Relaxed surfaces of AgAlSnSe4 (I-4)

Miller indices refer to the conventional cell with roughly a = 6.0 Å, c = 10.9 Å. A slab's termination, or an adsorbate's site, needn't be the most stable one. Unless it was free, the lattice is the bulk crystal's, which may come from another functional.

A (001) slab (6 Ag, 6 Al, 24 Se and 6 Sn atoms), relaxed in r2SCAN with the first 16 atoms held:
42
Lattice="5.9278 0 0 0 11.8556 0 0 0 30.7332" pbc="T T F"
Sn 0 2.964 12.644
Sn 0 8.892 12.644
Se 1.661 1.524 13.953
Se 4.267 4.404 13.953
Se 1.661 7.452 13.953
Se 4.267 10.332 13.953
Ag 0 0 15.367
Al 2.964 2.964 15.367
Ag 0 5.928 15.367
Al 2.964 8.892 15.367
Se 4.404 1.661 16.78
Se 1.524 4.267 16.78
Se 4.404 7.588 16.78
Se 1.524 10.195 16.78
Sn 2.964 0 18.089
Sn 2.964 5.928 18.089
Sn 2.3 10.752 7.553
Se 4.784 10.398 8.412
Se 1.527 1.23 8.514
Se 3.895 5.21 8.45
Se 1.967 6.758 8.493
Ag 3.105 3.041 9.792
Al 5.879 5.953 9.848
Ag 2.972 8.949 9.787
Al 5.92 0.056 9.894
Se 1.328 4.556 11.212
Se 4.457 1.343 11.299
Se 4.514 7.309 11.282
Se 1.444 10.531 11.297
Se 1.329 1.516 19.282
Se 4.564 4.368 19.266
Se 4.592 10.569 19.597
Se 1.379 7.166 19.683
Al 5.786 5.645 20.839
Al 0.064 0.252 20.861
Ag 2.934 2.949 20.852
Ag 2.929 9.054 21.032
Se 5.063 2.075 22.245
Se 0.793 3.843 22.237
Se 4.688 7.307 22.174
Se 1.378 10.771 22.373
Sn 1.055 8.263 23.11
